Relaxed structures from a DFT study of C on As's site at the Ga core of the perfect 60° dislocation in GaAs (F-43m)

They can include metastable forms and reference structures, such as a clean host or a free molecule. Learned potentials proposed many of the starting structures, and made any amorphous part.

The defect in the dipole's cell (As287CGa288, charge -1), relaxed in r2SCAN:
576
Lattice="18.9511 -19.7375 -0.8986 22.6495 19.7375 0.508 0 0 16.0337" pbc="T T T"
As 24.826 -0.43 -0.24
As 23.024 -3.705 0.009
Ga 18.338 -2.882 -0.003
Ga 25.329 -2.857 0.009
Ga 23.184 -6.166 0.139
As 16.102 -3.758 0.086
As 20.635 -16.862 0.214
Ga 23.017 -16.026 0.21
As 23.187 -13.558 0.238
As 25.609 -10.27 0.23
Ga 20.926 -9.452 0.223
As 20.877 -6.991 0.163
As 27.963 -6.909 0.202
Ga 16.264 -6.201 0.225
As 30.348 -3.419 0.171
Ga 16.099 -16.041 0.273
As 16.268 -13.585 0.333
Ga 25.552 -12.763 0.253
Ga 18.572 -12.745 0.269
As 18.622 -10.288 0.27
Ga 27.955 -9.43 0.269
Ga 30.304 -5.973 0.267
Ga 14.052 -9.495 0.391
As 14.008 -7.068 0.393
Ga 11.646 -3.016 0.419
As 11.14 -0.641 0.385
As 11.768 -10.315 0.517
Ga 32.885 -2.721 0.487
Ga 9.476 -6.369 0.625
As 7.163 -7.046 0.73
As 9.473 -3.986 0.747
As 40.416 -0.437 0.668
As 33.481 -0.308 0.746
Ga 35.884 0.438 0.698
As 36.439 2.864 0.848
Ga 5.169 -2.858 0.879
Ga 34.405 7.006 0.97
As 5.705 -0.44 1.076
Ga 8.132 0.33 1.07
Ga 1.188 0.438 1.052
As 8.82 2.744 1.14
Ga 31.798 3.912 1.097
As 32.095 6.312 1.074
C 29.927 3.205 1.241
As 11.317 6.005 1.25
Ga 27.591 7.075 1.239
Ga 29.816 10.283 1.171
Ga 11.359 3.452 1.265
Ga 13.655 6.926 1.326
As 13.66 9.448 1.273
As 27.526 9.495 1.265
Ga 16.007 10.274 1.348
Ga 25.336 13.582 1.344
Ga 25.463 3.723 1.428
As 18.412 6.152 1.408
As 25.336 6.179 1.358
Ga 20.721 6.979 1.406
As 20.676 9.441 1.378
Ga 22.982 10.277 1.354
As 23.031 12.735 1.383
As 16.066 12.762 1.353
Ga 18.427 13.558 1.398
As 25.504 16.036 1.423
As 14.449 -0.543 1.544
As 16.261 2.836 1.462
As 23.22 2.86 1.51
Ga 18.567 3.686 1.492
As 18.62 16.022 1.46
Ga 20.994 16.862 1.469
As 21.37 -0.439 1.746
As 28.362 -0.237 1.733
Ga 16.68 0.386 1.666
Ga 23.629 0.422 1.724
Ga 30.207 1.34 1.84
As 19.525 -3.715 2.023
Ga 21.801 -2.878 1.982
As 26.64 -3.603 2.052
Ga 14.936 -2.929 2.072
Ga 28.987 -2.672 2.091
Ga 19.522 -16.025 2.227
Ga 22.037 -12.73 2.243
As 22.098 -10.261 2.229
Ga 24.43 -9.438 2.223
As 17.423 -7.013 2.229
As 24.405 -6.956 2.158
Ga 19.701 -6.17 2.158
Ga 26.735 -6.095 2.179
As 17.183 -16.884 2.264
As 19.706 -13.565 2.266
Ga 15.173 -12.728 2.349
As 29.12 -10.313 2.291
Ga 17.48 -9.459 2.278
As 31.479 -6.879 2.301
As 15.197 -10.294 2.378
Ga 12.872 -6.264 2.414
As 12.753 -3.85 2.401
Ga 10.639 -9.522 2.543
Ga 33.857 -6.112 2.452
As 34.011 -3.63 2.504
As 10.617 -7.122 2.601
Ga 36.445 -2.86 2.57
As 36.951 -0.429 2.69
Ga 39.334 0.419 2.682
Ga 32.419 0.783 2.723
Ga 6.076 -6.208 2.759
Ga 8.461 -3.095 2.794
Ga 35.408 3.804 2.847
As 6.159 -3.776 2.859
Ga 28.935 3.853 2.889
As 35.534 6.22 2.95
As 2.265 -0.418 3.05
As 33.121 3.116 2.962
As 9.048 -0.727 3.097
Ga 4.644 0.435 3.079
As 5.199 2.864 3.11
Ga 7.65 3.621 3.139
Ga 30.993 7.129 3.086
As 7.759 6.114 3.162
As 28.743 6.264 3.205
Ga 10.14 6.894 3.233
As 30.966 9.527 3.155
As 12.671 2.707 3.308
Ga 12.49 10.327 3.255
Ga 26.403 10.298 3.286
As 26.429 12.736 3.334
Ga 13.148 0.234 3.427
As 26.707 2.959 3.391
Ga 14.995 3.637 3.423
As 14.883 6.124 3.354
As 21.894 6.158 3.414
Ga 17.213 6.966 3.399
Ga 24.178 7 3.356
As 17.184 9.444 3.362
As 24.12 9.451 3.351
Ga 19.515 10.262 3.382
As 19.575 12.728 3.4
Ga 21.905 13.561 3.397
Ga 24.432 16.885 3.444
As 19.776 2.859 3.523
Ga 22.053 3.702 3.497
As 22.097 16.02 3.463
As 17.904 -0.444 3.718
Ga 20.166 0.411 3.709
Ga 27.071 0.537 3.671
As 24.851 -0.411 3.764
As 23.03 -3.697 4.014
Ga 18.341 -2.879 4.005
Ga 25.337 -2.846 4.01
Ga 23.188 -6.161 4.145
As 16.104 -3.753 4.095
As 20.634 -16.862 4.222
Ga 23.016 -16.026 4.218
As 23.187 -13.557 4.246
As 25.609 -10.269 4.237
Ga 20.927 -9.449 4.231
As 20.881 -6.987 4.17
As 27.963 -6.907 4.208
Ga 16.269 -6.194 4.233
As 30.341 -3.414 4.178
Ga 16.086 -16.04 4.274
As 16.266 -13.584 4.338
Ga 25.552 -12.762 4.26
Ga 18.571 -12.743 4.277
As 18.623 -10.285 4.276
Ga 27.955 -9.429 4.274
Ga 30.303 -5.971 4.269
Ga 14.066 -9.481 4.399
As 14.014 -7.057 4.402
Ga 11.646 -3.018 4.427
As 11.139 -0.642 4.395
As 11.784 -10.288 4.525
Ga 32.865 -2.705 4.493
Ga 9.476 -6.372 4.633
As 7.163 -7.05 4.74
As 40.416 -0.437 4.675
As 33.415 -0.27 4.689
Ga 35.847 0.456 4.681
As 9.473 -3.988 4.755
As 36.415 2.877 4.834
Ga 5.169 -2.859 4.889
Ga 32.127 3.96 5.023
Ga 34.433 7.041 4.976
As 5.705 -0.441 5.085
Ga 8.132 0.33 5.079
Ga 1.188 0.437 5.06
As 8.82 2.744 5.149
As 29.882 3.118 5.083
As 32.124 6.356 5.071
Ga 27.59 7.034 5.23
Ga 29.817 10.279 5.18
Ga 11.36 3.453 5.274
As 11.317 6.005 5.258
Ga 13.656 6.926 5.335
As 13.66 9.449 5.281
As 27.536 9.465 5.262
Ga 25.507 3.744 5.388
As 18.414 6.152 5.417
As 25.328 6.185 5.36
Ga 20.723 6.979 5.413
As 20.676 9.441 5.387
Ga 16.007 10.275 5.357
Ga 22.982 10.275 5.363
As 23.032 12.733 5.392
As 16.066 12.763 5.361
Ga 18.428 13.558 5.407
Ga 25.336 13.582 5.355
As 25.504 16.036 5.433
As 16.26 2.836 5.471
As 23.256 2.868 5.5
Ga 18.565 3.686 5.502
As 18.619 16.022 5.467
Ga 20.993 16.862 5.477
As 14.449 -0.542 5.553
As 28.28 -0.346 5.748
Ga 16.68 0.386 5.675
Ga 23.64 0.428 5.725
As 21.379 -0.434 5.751
As 19.528 -3.713 6.03
Ga 21.805 -2.875 5.988
As 26.612 -3.647 6.061
Ga 14.935 -2.929 6.081
Ga 28.956 -2.749 6.112
Ga 30.262 0.94 6.052
Ga 19.516 -16.026 6.231
As 22.092 -10.267 6.237
Ga 24.423 -9.449 6.231
As 17.425 -7.012 6.237
As 24.393 -6.972 6.166
Ga 19.703 -6.168 6.166
Ga 26.72 -6.126 6.188
As 17.174 -16.882 6.266
As 19.703 -13.566 6.273
Ga 22.033 -12.734 6.25
As 29.12 -10.312 6.298
Ga 17.483 -9.46 6.287
As 31.478 -6.877 6.307
Ga 15.174 -12.731 6.358
As 15.199 -10.295 6.388
Ga 12.871 -6.264 6.424
As 12.752 -3.851 6.41
Ga 33.855 -6.107 6.456
As 34.01 -3.621 6.501
Ga 10.64 -9.522 6.553
As 10.615 -7.123 6.611
Ga 36.444 -2.853 6.573
As 36.932 -0.418 6.675
Ga 39.323 0.421 6.679
Ga 6.077 -6.211 6.769
Ga 8.461 -3.097 6.803
Ga 32.547 0.737 6.795
As 6.159 -3.778 6.867
Ga 35.441 3.789 6.876
As 33.153 3.091 7.007
As 35.534 6.212 6.959
As 9.048 -0.728 7.106
As 2.264 -0.419 7.059
Ga 4.643 0.435 7.087
As 5.196 2.864 7.119
Ga 7.648 3.621 7.147
Ga 31.003 7.112 7.101
Ga 28.78 3.889 7.153
As 7.759 6.114 7.17
As 28.729 6.298 7.239
Ga 10.139 6.894 7.24
As 30.967 9.515 7.162
As 12.674 2.707 7.318
Ga 12.49 10.328 7.262
Ga 26.41 10.284 7.285
As 26.433 12.725 7.338
Ga 13.149 0.235 7.436
As 26.611 2.911 7.427
Ga 14.998 3.637 7.434
As 14.885 6.124 7.363
As 21.897 6.156 7.421
Ga 17.216 6.966 7.408
Ga 24.179 6.999 7.371
As 17.185 9.444 7.371
As 24.123 9.449 7.359
Ga 19.517 10.261 7.392
As 19.575 12.728 7.408
Ga 21.906 13.561 7.407
As 19.79 2.86 7.526
Ga 22.072 3.7 7.494
As 22.096 16.02 7.471
Ga 24.432 16.882 7.454
As 17.907 -0.443 7.725
Ga 20.17 0.411 7.715
Ga 27.056 0.494 7.708
As 24.832 -0.432 7.777
As 23.021 -3.707 8.024
Ga 18.342 -2.878 8.012
Ga 25.328 -2.866 8.022
As 16.105 -3.753 8.102
As 20.625 -16.861 8.23
Ga 23.011 -16.027 8.226
As 25.606 -10.273 8.246
Ga 20.926 -9.453 8.24
As 20.876 -6.991 8.179
As 27.96 -6.916 8.218
Ga 16.27 -6.194 8.241
Ga 23.183 -6.17 8.155
As 30.339 -3.43 8.193
Ga 16.104 -16.039 8.292
As 16.268 -13.583 8.349
As 23.184 -13.559 8.254
Ga 25.55 -12.765 8.268
Ga 18.572 -12.744 8.286
As 18.622 -10.287 8.286
Ga 27.954 -9.435 8.284
Ga 30.303 -5.983 8.281
Ga 14.068 -9.481 8.408
As 14.014 -7.058 8.41
Ga 11.646 -3.018 8.436
As 11.139 -0.642 8.402
As 11.785 -10.289 8.535
Ga 32.877 -2.732 8.506
Ga 9.476 -6.371 8.643
As 7.164 -7.054 8.748
As 40.407 -0.433 8.676
Ga 35.899 0.446 8.71
As 9.472 -3.988 8.765
As 33.49 -0.311 8.75
Ga 5.169 -2.86 8.896
As 36.442 2.87 8.864
Ga 32.128 3.97 9.048
Ga 34.441 7.04 8.987
As 5.705 -0.442 9.092
Ga 8.132 0.329 9.087
Ga 1.182 0.439 9.064
As 32.129 6.36 9.09
As 8.82 2.743 9.156
As 29.89 3.125 9.193
Ga 29.82 10.273 9.191
Ga 11.36 3.452 9.282
As 11.317 6.005 9.265
Ga 13.655 6.927 9.342
Ga 27.578 7.056 9.267
As 13.66 9.449 9.288
As 27.531 9.479 9.282
Ga 25.47 3.734 9.436
As 18.418 6.151 9.426
As 25.326 6.179 9.375
Ga 20.728 6.976 9.424
As 20.68 9.439 9.396
Ga 16.006 10.277 9.363
Ga 22.987 10.272 9.373
As 23.033 12.73 9.4
As 16.064 12.766 9.366
Ga 18.426 13.562 9.413
Ga 25.341 13.57 9.363
As 25.506 16.028 9.44
As 16.27 2.837 9.48
As 23.23 2.858 9.525
Ga 18.581 3.685 9.511
As 18.617 16.027 9.471
Ga 20.991 16.865 9.483
As 14.451 -0.542 9.561
Ga 16.682 0.387 9.682
Ga 23.63 0.418 9.741
As 21.37 -0.441 9.761
As 28.277 -0.359 9.772
As 19.523 -3.716 10.04
Ga 21.8 -2.881 9.998
As 26.608 -3.655 10.072
Ga 14.936 -2.928 10.089
Ga 28.953 -2.765 10.126
Ga 30.267 0.91 10.075
Ga 19.515 -16.027 10.247
As 22.091 -10.27 10.247
Ga 24.422 -9.453 10.241
As 17.422 -7.015 10.246
As 24.39 -6.977 10.176
Ga 19.7 -6.172 10.176
Ga 26.718 -6.134 10.198
As 17.174 -16.882 10.29
As 19.702 -13.567 10.284
Ga 22.032 -12.736 10.26
As 29.119 -10.316 10.308
Ga 17.48 -9.462 10.296
As 31.478 -6.884 10.318
Ga 15.171 -12.733 10.37
As 15.197 -10.297 10.397
Ga 12.872 -6.265 10.433
As 12.753 -3.851 10.419
Ga 33.856 -6.117 10.468
As 34.015 -3.633 10.518
Ga 10.639 -9.524 10.564
As 10.615 -7.124 10.62
Ga 36.45 -2.859 10.586
As 36.958 -0.427 10.705
Ga 39.339 0.42 10.697
Ga 6.076 -6.212 10.776
Ga 8.461 -3.097 10.812
Ga 32.562 0.733 10.807
As 6.158 -3.779 10.875
Ga 35.441 3.785 10.894
As 33.15 3.088 11.027
As 35.531 6.209 10.972
As 9.047 -0.728 11.114
As 2.261 -0.418 11.062
Ga 4.641 0.435 11.093
As 5.196 2.863 11.124
Ga 31.002 7.106 11.128
Ga 7.648 3.62 11.154
As 7.758 6.113 11.178
Ga 10.139 6.892 11.249
As 30.967 9.511 11.174
As 12.673 2.707 11.324
Ga 28.779 3.892 11.271
As 28.725 6.301 11.264
Ga 12.49 10.324 11.272
Ga 26.412 10.278 11.314
Ga 13.148 0.234 11.443
Ga 14.997 3.637 11.438
As 14.884 6.124 11.37
As 21.899 6.154 11.436
Ga 17.215 6.966 11.415
Ga 24.182 6.994 11.39
As 17.184 9.445 11.376
As 24.124 9.445 11.372
Ga 19.516 10.262 11.397
As 19.574 12.729 11.413
As 26.433 12.721 11.354
Ga 21.905 13.562 11.412
As 19.795 2.86 11.546
As 26.611 2.905 11.455
Ga 22.08 3.698 11.529
As 22.096 16.021 11.476
Ga 24.432 16.884 11.457
As 17.905 -0.444 11.734
Ga 20.167 0.41 11.727
Ga 27.05 0.487 11.733
As 24.825 -0.436 11.787
As 23.018 -3.71 12.033
Ga 18.34 -2.879 12.022
Ga 25.324 -2.87 12.033
As 16.104 -3.754 12.112
As 20.635 -16.863 12.238
Ga 23.016 -16.027 12.234
Ga 20.923 -9.455 12.249
As 20.874 -6.994 12.188
As 27.96 -6.918 12.227
Ga 23.181 -6.172 12.164
As 30.34 -3.433 12.203
Ga 16.083 -16.041 12.312
As 23.186 -13.56 12.263
Ga 25.551 -12.765 12.277
Ga 18.569 -12.746 12.297
As 18.619 -10.289 12.296
As 25.607 -10.274 12.255
Ga 27.954 -9.436 12.293
Ga 16.268 -6.196 12.251
Ga 30.303 -5.985 12.291
As 16.264 -13.586 12.361
Ga 14.064 -9.485 12.417
As 14.013 -7.06 12.419
Ga 11.646 -3.018 12.444
As 11.139 -0.643 12.41
As 11.782 -10.294 12.545
Ga 32.88 -2.731 12.518
Ga 9.475 -6.373 12.652
As 40.418 -0.437 12.691
Ga 35.899 0.448 12.724
As 7.162 -7.053 12.756
As 9.472 -3.989 12.773
As 33.493 -0.312 12.767
Ga 5.168 -2.858 12.904
As 36.412 2.874 12.897
Ga 34.427 7.035 13
As 5.703 -0.44 13.099
Ga 8.131 0.33 13.095
Ga 1.19 0.437 13.075
Ga 32.117 3.944 13.084
As 32.121 6.344 13.112
As 8.82 2.744 13.164
Ga 29.815 10.275 13.2
As 29.871 3.148 13.32
Ga 11.36 3.453 13.29
As 11.317 6.005 13.275
Ga 27.596 7.02 13.317
As 13.66 9.448 13.298
As 27.538 9.455 13.306
As 18.414 6.152 13.433
As 25.331 6.177 13.393
Ga 13.655 6.926 13.35
Ga 20.724 6.979 13.432
As 20.675 9.441 13.403
Ga 16.007 10.273 13.372
Ga 22.982 10.275 13.381
As 23.031 12.734 13.407
As 16.067 12.761 13.377
Ga 18.428 13.557 13.422
Ga 25.336 13.582 13.368
As 25.503 16.036 13.446
As 16.261 2.835 13.487
Ga 18.567 3.685 13.517
Ga 25.527 3.736 13.491
As 18.622 16.021 13.482
Ga 20.996 16.862 13.492
As 14.449 -0.543 13.569
As 23.269 2.866 13.554
Ga 16.679 0.385 13.691
As 21.371 -0.438 13.77
As 28.264 -0.361 13.787
Ga 23.63 0.422 13.753
As 19.525 -3.716 14.049
Ga 21.801 -2.879 14.009
Ga 30.265 0.897 14.049
As 26.606 -3.656 14.082
Ga 14.935 -2.93 14.098
Ga 28.949 -2.76 14.13
Ga 24.422 -9.452 14.249
As 24.39 -6.977 14.185
Ga 19.699 -6.172 14.185
Ga 26.717 -6.132 14.207
As 17.185 -16.886 14.291
Ga 19.523 -16.027 14.251
As 19.704 -13.568 14.291
Ga 22.034 -12.736 14.268
As 22.092 -10.27 14.255
As 29.12 -10.313 14.318
Ga 17.477 -9.465 14.306
As 17.421 -7.017 14.255
As 31.479 -6.88 14.329
Ga 15.164 -12.739 14.38
As 15.192 -10.302 14.407
Ga 12.87 -6.266 14.441
As 12.752 -3.852 14.427
Ga 33.858 -6.117 14.476
As 34.019 -3.635 14.527
Ga 10.635 -9.526 14.572
As 10.615 -7.126 14.628
Ga 36.453 -2.86 14.593
As 36.959 -0.429 14.716
Ga 39.339 0.417 14.706
Ga 6.075 -6.208 14.783
Ga 8.461 -3.095 14.819
Ga 32.553 0.735 14.819
As 6.158 -3.775 14.883
Ga 35.376 3.777 14.931
As 35.523 6.2 14.981
As 9.047 -0.727 15.122
As 2.264 -0.418 15.074
Ga 4.643 0.435 15.104
As 5.198 2.864 15.134
As 33.073 3.099 15.11
Ga 30.977 7.114 15.141
Ga 7.649 3.621 15.164
As 7.759 6.114 15.188
As 30.963 9.516 15.18
As 12.672 2.707 15.333
As 28.742 6.216 15.3
Ga 10.14 6.894 15.258
Ga 12.49 10.326 15.281
Ga 26.403 10.298 15.309
Ga 14.995 3.637 15.448
As 14.883 6.124 15.379
As 21.894 6.157 15.441
Ga 17.214 6.966 15.423
Ga 24.178 6.998 15.4
As 17.184 9.444 15.387
As 24.12 9.45 15.377
Ga 19.515 10.262 15.407
As 19.575 12.728 15.424
As 26.429 12.736 15.356
Ga 21.905 13.562 15.421
Ga 13.148 0.235 15.452
As 19.779 2.858 15.546
As 26.695 2.927 15.509
Ga 22.058 3.7 15.523
As 22.096 16.021 15.487
Ga 24.432 16.885 15.468
Ga 28.96 3.78 15.626
As 17.903 -0.446 15.743
Ga 20.165 0.409 15.734
Ga 27.045 0.503 15.758
